Relaxed crystal structures

CdZnTeSe (R3m), relaxed in r2SCAN:
{"group": "R3m", "cell": {"a": 4.333, "c": 21.184}, "sites": [["Cd", "3a", 0, 0, 0], ["Te", "3a", 0, 0, 0.1336], ["Zn", "3a", 0, 0, 0.5084], ["Se", "3a", 0, 0, 0.6241]]}
